Relaxed structures from a DFT study of interstitial H near the interface of amorphous HfO2 on amorphous InGa3Zn2O8

They can include metastable forms and reference structures, such as a clean host or a free molecule. Learned potentials proposed many of the starting structures, and made any amorphous part.

A periodic cell (Ga60HHf80In20O320Zn40, charge +1), relaxed in HSE06:
521
Lattice="11 11 0 -11 11 0 0 0 25.96" pbc="T T T"
O -4.777 8.42 0.014
O 6.256 8.402 0.014
Ga 0.831 4.866 0.103
Ga 0.85 15.849 0.168
O 0.593 1.308 0.359
O 0.636 12.343 0.406
Ga -9.224 9.348 0.55
Ga 1.784 9.38 0.553
O 4.509 5.755 0.678
O -6.726 10.969 0.66
O 4.287 10.992 0.662
O 4.472 16.748 0.735
O 0.494 19.054 0.832
O -0.751 5.871 0.894
O 0.417 8.154 0.856
O -7.595 8.446 0.919
O 3.426 8.469 0.871
O -0.758 16.838 0.942
Zn -6.252 12.87 0.967
Zn 4.755 12.894 0.988
In -1.264 2.431 1.08
In -1.243 13.421 1.107
O -3.294 9.964 1.285
O 7.705 9.961 1.297
O 1.795 5.534 1.573
O -3.842 5.845 1.684
Zn -3.72 11.836 1.679
Zn 7.286 11.849 1.705
O 1.795 16.497 1.671
O -3.831 16.837 1.698
Zn -3.961 7.979 1.766
Zn 7.054 7.953 1.78
In -1.222 9.788 1.816
In 9.755 9.807 1.845
O -10.017 10.344 1.938
O 1.067 10.381 1.969
Zn -5.296 15.54 2.009
Zn 5.65 15.604 2.035
Ga -6.527 9.753 2.087
Ga 4.492 9.766 2.083
Ga -9.64 12.253 2.115
O -7.893 13.002 2.139
O -4.8 13.588 2.135
O 6.215 13.646 2.115
Ga 0.499 6.781 2.226
Ga 1.412 12.283 2.154
O 3.158 13.022 2.204
O 0.543 2.988 2.333
In 3.462 6.775 2.342
Ga 0.473 17.756 2.261
O -2.041 7.781 2.35
O 0.588 14.006 2.423
O -2.007 18.777 2.367
Zn 2.517 3.833 2.538
Ga -2.128 5.679 2.506
O -1.65 11.836 2.473
O 9.305 11.873 2.495
O -2.108 14.708 2.546
Ga -2.127 16.593 2.532
In 3.424 17.765 2.46
O -2.031 3.772 2.569
Zn 2.601 14.837 2.71
O -5.807 8.065 2.863
O 5.203 8.052 2.859
O -5.253 11.029 2.984
O 5.777 11.039 2.962
O 1.738 7.837 3.09
O 4.176 4.892 3.225
O 1.67 18.829 3.167
O -7.71 10.15 3.446
O 4.202 15.913 3.37
O -0.43 5.823 3.505
O 3.36 10.146 3.491
Zn 7.52 13.989 3.543
Zn -3.451 13.841 3.6
O -0.439 16.776 3.553
Ga -9.54 9.638 3.729
Ga 1.53 9.627 3.73
Zn -6.998 11.991 3.651
Zn 4.049 11.992 3.722
Ga 0.026 4.045 3.787
Ga 0.148 15.06 3.901
O -0.708 9.616 3.966
O -0.736 20.628 4.002
O -9.878 11.727 4.064
O 1.183 11.728 4.11
O -2.825 6.057 4.293
O -2.846 17.023 4.315
O 1.795 4.271 4.396
Ga 6.715 10.553 4.435
In -1.977 7.964 4.499
Ga -4.274 10.65 4.469
In -0.908 11.764 4.498
In 10.044 11.791 4.525
In -1.976 18.93 4.504
O 1.878 15.278 4.585
Ga 5.394 7.771 4.728
Ga -5.57 7.86 4.71
O 7.037 8.79 4.706
O -3.932 8.885 4.695
O 3.47 6.889 4.835
Ga 3.356 5.043 4.908
O -2.973 11.943 4.943
O 3.46 17.898 4.886
O -0.769 2.953 5.041
O 8.006 11.795 5.02
O -0.761 13.94 5.041
O -4.4 14.532 5.078
O 6.623 14.57 5.078
Ga 3.451 16.05 5.163
O -7.341 12.877 5.262
O 3.694 12.965 5.286
Ga -3.771 5.196 5.56
O 1.599 9.215 5.577
Ga -3.791 16.15 5.573
O 1.591 20.314 5.6
O -5.107 6.427 5.723
O 5.817 6.314 5.762
O 5.766 11.12 5.922
O -5.13 11.256 5.984
In -9.113 12.143 6.005
In 1.918 12.249 6.029
Ga 2.746 7.953 6.14
Zn -5.908 13.796 6.086
Ga 2.745 19.027 6.125
Zn 5.096 13.905 6.152
O -6.437 8.684 6.333
O 4.556 8.568 6.413
O -1.291 7.909 6.457
O -1.312 18.891 6.472
O -0.161 0.358 6.605
O 3.81 4.375 6.576
O -0.194 11.311 6.566
Zn 0.008 9.314 6.677
Zn -0.016 20.316 6.707
Ga -0.442 3.436 6.783
H 3.031 3.852 6.828
Ga 7.295 11.886 6.766
Ga -3.535 12.104 6.769
Ga -0.551 14.37 6.804
O 4.091 15.515 6.827
Ga 4.696 10.271 7.128
Ga -6.253 10.363 7.101
O 1.256 2.771 7.214
O -3.015 5.176 7.263
O -0.392 5.186 7.266
O 1.056 13.629 7.329
O -0.481 16.121 7.286
O -3.101 16.166 7.319
Zn -5.346 7.226 7.418
O -7.963 10.98 7.403
O 3.005 10.951 7.38
Zn 5.61 7.086 7.481
O 6.371 13.266 7.532
Ga -1.844 6.597 7.614
O -4.682 13.338 7.569
O -1.914 13.303 7.576
Ga -1.877 17.572 7.625
O -1.718 2.426 7.696
O 2.053 18.398 7.704
O 2.105 7.369 7.752
O -2.698 10.75 7.792
O 8.332 10.744 7.813
O -3.601 7.628 8.241
Ga -1.085 11.618 8.205
Ga 9.893 11.706 8.215
O 7.359 7.602 8.282
Zn 0.928 16.867 8.259
Zn 0.935 5.9 8.352
O 5.826 10.411 8.55
In -3.258 3.572 8.644
O -5.221 10.379 8.601
O 0.415 9.777 8.661
In -3.292 14.573 8.712
O 0.425 20.751 8.66
Ga 4.237 15.651 8.758
O -6.451 6.628 8.893
Ga -3.55 9.398 8.854
Ga 7.453 9.389 8.87
Ga -8.797 10.294 8.899
Ga 2.204 10.302 8.912
Zn 1.76 2.63 9.002
O 4.575 6.507 9.048
Zn 1.794 13.638 9.03
O 3.795 13.86 9.144
O -0.788 6.881 9.233
Zn -5.493 12.473 9.166
Zn 5.471 12.54 9.166
O -7.21 13.881 9.158
O -0.796 17.87 9.203
Ga 2.849 18.356 9.449
Ga 2.876 7.375 9.495
O 6.054 15.613 9.53
Ga 4.218 4.625 9.59
O -7.543 9.143 9.595
O 3.514 9.154 9.558
O 2.365 16.439 9.591
O 2.332 5.487 9.732
O -9.079 11.76 9.931
O -4.863 15.584 9.906
Ga -0.276 8.691 10.027
O 1.974 11.746 9.976
O -1.077 11.974 10.032
Ga -0.268 19.66 10.01
O -2.051 9.308 10.126
O 8.964 9.302 10.127
O 9.902 11.98 10.064
O -3.805 13.002 10.071
O 7.181 13.048 10.072
In -4.661 6.625 10.179
In 6.418 6.684 10.258
O -2.083 15.139 10.439
O -2.12 4.143 10.455
O -4.57 8.828 10.483
O 6.449 8.867 10.506
O 1.36 7.872 10.617
O 1.336 18.806 10.611
Ga -1.446 5.855 10.694
Ga -6.137 9.863 10.68
Ga 4.87 9.884 10.714
O -6.208 11.687 10.746
Ga -1.406 16.848 10.684
O 1.244 3.117 10.79
O 4.838 11.697 10.759
O 1.155 14.114 10.774
Ga -2.668 11.928 11.023
Ga 8.296 11.946 11.022
Zn -10.522 11.421 11.134
Zn 0.502 11.45 11.146
O -2.85 6.846 11.178
In -7.727 12.969 11.182
In 3.324 12.988 11.211
O -2.772 17.874 11.224
Ga 1.86 15.784 11.409
O 3.713 4.153 11.491
Ga 1.845 4.801 11.519
Zn -3.789 14.493 11.543
Zn 7.221 14.48 11.529
O -0.042 5.27 11.715
Ga -3.045 8.804 11.682
Ga 8.001 8.836 11.706
O 3.557 15.011 11.687
O 0.005 16.303 11.698
O -5.893 6.663 11.858
O 5.157 6.714 11.921
O 0.079 9.603 11.866
O 0.104 20.598 11.864
In -0.737 3.132 12.021
In -0.72 14.143 12.042
O -3.279 10.68 12.218
O 7.703 10.697 12.217
O -6.469 9.372 12.396
O 4.517 9.377 12.414
Ga 1.132 8.052 12.507
O -2.65 13.114 12.49
O 8.36 13.115 12.499
Ga 4.735 16.058 12.535
Ga 1.152 19.024 12.501
Ga 4.82 5.108 12.601
O 0.045 1.328 12.814
O 2.116 6.337 12.829
O -0.013 12.295 12.822
O 2.131 17.312 12.829
O 2.816 11.943 12.922
O -8.129 11.985 12.943
O -4.749 15.091 13.044
O 6.235 15.11 12.972
Zn -5.298 8.045 13.188
Zn 5.731 8.116 13.235
O 1.444 3.781 13.296
O 1.297 14.713 13.344
O -0.406 7.385 13.4
O -3.393 8.234 13.367
O 7.634 8.273 13.386
O -0.386 18.395 13.409
Zn -0.626 10.429 13.472
Zn 10.426 10.428 13.478
Zn -7.528 10.221 13.642
Zn 3.439 10.226 13.647
O -1.278 15.195 13.818
O -1.181 4.12 13.858
Hf 0.267 5.525 13.896
Hf 0.27 16.511 13.876
Hf 1.614 1.99 14.101
O 2.104 8.617 14.068
Hf -3.576 11.809 14.096
Hf 7.429 11.803 14.105
Hf 1.572 12.936 14.11
O 2.121 19.613 14.058
O 4.281 5.229 14.389
O 4.317 16.241 14.378
Zn -2.08 7.453 14.537
Zn -2.05 18.467 14.544
Hf 3.185 6.941 14.728
O -2.073 10.685 14.742
O 8.956 10.694 14.722
O -5.258 13.012 14.746
O 5.742 13.021 14.721
Hf 3.189 17.919 14.715
O -6.07 7.931 14.968
O 4.93 7.934 14.988
Hf 5.756 15.012 15.046
O -10.444 10.796 15.064
O 0.537 10.793 15.059
Hf -5.281 14.994 15.094
O -4.866 10.607 15.27
O 6.139 10.61 15.273
O -2.516 13.136 15.337
O 8.487 13.128 15.346
O 1.67 5.685 15.381
O 1.67 16.673 15.372
O -7.699 10.576 15.529
O 3.3 10.577 15.541
O 3.04 13.434 15.499
O -7.932 13.454 15.51
O -3.647 5.04 15.591
O -0.919 5.94 15.615
O -3.689 16.045 15.621
O -0.92 16.946 15.613
O 0.442 2.206 15.745
Hf -1.846 4.072 15.835
O 0.417 13.188 15.766
Hf -1.871 15.094 15.811
Hf -1.05 11.85 16.113
Hf 9.975 11.852 16.101
Hf -6.381 11.956 16.136
Hf 4.606 11.98 16.118
O -3.038 7.879 16.163
Hf -9.419 9.45 16.159
Hf 1.563 9.46 16.171
O -3.034 18.895 16.162
Hf -4.828 8.849 16.427
Hf 6.178 8.857 16.449
O 2.712 7.687 16.607
O 2.715 18.674 16.601
O -0.002 8.1 16.715
O 0.001 19.103 16.71
O 5.425 14.954 17.034
O -0.031 4.113 17.07
Hf 0.684 6.197 17.098
O -5.6 14.956 17.072
O -0.045 15.114 17.056
Hf 0.68 17.195 17.08
Hf 1.848 2.985 17.165
Hf 1.832 13.987 17.152
O -0.883 10.379 17.502
O 10.116 10.382 17.488
O -5.508 7.182 17.562
O 5.493 7.18 17.565
O -5.034 12.208 17.621
O 5.947 12.202 17.613
O -2.547 4.272 17.736
Hf -1.866 8.489 17.749
O -2.552 15.27 17.728
Hf -1.858 19.491 17.747
Hf -4.146 5.612 17.814
Hf -4.148 16.61 17.828
O -1.451 1.837 17.872
O -6.063 9.718 17.898
O -3.512 9.683 17.9
O 4.947 9.703 17.928
O 7.495 9.691 17.91
O -8.838 10.075 17.899
O 2.148 10.095 17.903
O -1.47 12.83 17.885
O -7.49 12.859 17.891
O 3.5 12.875 17.885
O 2.183 4.827 18.016
O 2.173 15.826 18.01
Hf -7.314 8.078 18.437
Hf 3.692 8.07 18.444
O 1.069 1.763 18.553
O 1.055 12.777 18.559
O -2.756 6.838 18.691
O -2.754 17.843 18.688
Hf -5.719 13.826 18.822
Hf 5.276 13.832 18.799
Hf -0.931 3.644 18.918
O -0.241 5.755 18.924
Hf -0.938 14.645 18.906
O -0.242 16.762 18.913
O 1.662 7.503 18.988
O 1.663 18.513 18.992
Hf -4.589 10.931 19.21
Hf 6.407 10.934 19.218
Hf 10.075 11.412 19.243
Hf -0.924 11.418 19.254
Hf -8.315 11.486 19.315
Hf 2.671 11.501 19.317
O 6.104 15.74 19.436
O -0.864 8.425 19.547
O -4.903 15.743 19.451
O -0.861 19.437 19.547
O 3.837 6.435 19.668
O 3.835 17.436 19.66
O -4.081 13.087 19.812
O 6.91 13.086 19.797
Hf 1.784 5.615 19.927
Hf 1.778 16.622 19.917
O -6.363 11.929 19.987
O 4.624 11.933 19.984
O -7.729 9.414 20.091
O 3.268 9.412 20.085
O -2.639 10.799 20.105
O 8.365 10.805 20.114
O -10.222 10.785 20.174
O 0.778 10.78 20.175
O 0.749 3.882 20.32
O -2.122 4.518 20.299
O 0.732 14.898 20.325
O -2.129 15.522 20.281
O -1.108 2.067 20.438
O -6.813 14.437 20.44
O 4.192 14.441 20.428
Hf -1.538 17.502 20.448
Hf -1.544 6.505 20.455
Hf 0.964 8.768 20.504
O -1.121 13.074 20.453
Hf 0.965 19.77 20.512
O -4.867 9.742 20.909
O 6.143 9.755 20.926
O -8.617 12.579 21.127
O 2.361 12.6 21.13
Hf 4.736 5.323 21.186
Hf 4.723 16.326 21.18
O 0.405 6.79 21.272
O -2.949 7.69 21.328
Hf -3.409 14.276 21.282
Hf 7.561 14.285 21.268
O 0.406 17.792 21.268
O -2.936 18.695 21.323
Hf 0.58 2.256 21.51
Hf 0.562 13.29 21.531
O 2.658 5.6 21.749
O 2.652 16.599 21.742
Hf -2.918 9.636 21.794
Hf 8.104 9.637 21.803
Hf -6.628 9.05 21.868
Hf 4.376 9.06 21.855
O -0.746 9.47 21.925
O -0.732 20.474 21.934
O -4.386 4.925 21.989
O -5.728 7.184 22.006
O 5.283 7.191 22.001
Hf -6.783 13.004 22.003
Hf 4.202 13.011 21.994
O -4.37 15.918 21.99
O 2.277 8.449 22.131
O 2.277 19.439 22.14
O -1.892 5.74 22.514
O -6.749 10.963 22.534
O 4.235 10.975 22.524
O -4.777 13.156 22.514
O 6.209 13.162 22.508
O -1.872 16.727 22.495
O -2.32 2.792 22.889
O -2.304 13.804 22.916
O -6.768 14.966 22.896
O 4.219 14.971 22.893
Hf -3.77 17.691 22.94
Hf -3.796 6.702 22.95
O 0.484 3.441 23.107
Hf 1.626 6.786 23.062
O 0.483 14.463 23.132
Hf 1.62 17.77 23.068
O 0.433 0.92 23.221
O 0.417 11.938 23.236
O -3.898 8.75 23.443
O 7.146 8.733 23.463
O 8.67 10.745 23.498
O -2.355 10.754 23.473
Hf -0.361 10.159 23.723
Hf -0.339 21.145 23.743
Hf -1.327 4.322 23.796
Hf -1.331 15.35 23.841
O 0.35 8.23 23.978
O -6.764 8.916 24.016
O 4.252 8.938 23.996
O -7.837 12.702 24.023
O 3.165 12.718 24.021
O 0.33 19.204 23.971
O 5.779 5.978 24.439
O 3.081 6.36 24.401
Hf -3.902 13.226 24.41
Hf 7.084 13.228 24.401
O 3.077 17.351 24.407
O 0.272 5.799 24.458
O -5.241 5.974 24.471
O 0.291 16.787 24.504
Hf -7.079 10.853 24.561
Hf 3.926 10.872 24.558
Hf 1.264 2.158 24.66
O -4.926 11.332 24.717
O 6.087 11.324 24.701
Hf 1.268 13.164 24.678
O -2.573 17.69 24.742
Hf 4.122 4.49 24.77
O -2.614 6.769 24.754
Hf 4.119 15.485 24.77
O -2.98 3.991 24.968
O -9.085 10.299 24.966
O 1.929 10.331 24.971
O -2.987 14.981 24.995
Hf -3.525 9.935 25.118
Hf 7.491 9.936 25.129
Hf 4.628 7.467 25.31
Hf -0.836 7.375 25.362
Hf -6.406 7.455 25.361
O -5.591 14.028 25.415
O 5.41 14.021 25.402
Hf -0.822 18.356 25.388
O -0.346 3.491 25.498
O 2.308 3.817 25.45
O -1.42 9.438 25.47
O -0.34 14.49 25.529
O 2.315 14.819 25.47
O -1.4 20.416 25.506
Zn -3.776 5.526 25.775
Zn -3.789 16.525 25.782
O -2.783 12.352 25.895
O 8.202 12.363 25.903
